Relaxed structures from a DFT study of gaseous WF; name: tungsten monofluoride

They can include metastable forms and fragments. An ion may have rearranged or come apart. Learned potentials proposed many of the starting structures.

The neutral form of WF (1 F and 1 W atoms, sextet), relaxed in ωB97X-D3(BJ):
2
pbc="F F F"
W 0.612 0.707 0.167
F -0.612 -0.707 -0.167

The cation of WF (1 F and 1 W atoms, charge +1, quintet), relaxed in ωB97X-D3(BJ):
2
pbc="F F F"
W 0.568 0.674 0.163
F -0.568 -0.674 -0.163

The anion of WF (1 F and 1 W atoms, charge -1, quintet), relaxed in ωB97X-D3(BJ):
2
pbc="F F F"
W 0.618 0.734 0.173
F -0.618 -0.734 -0.173
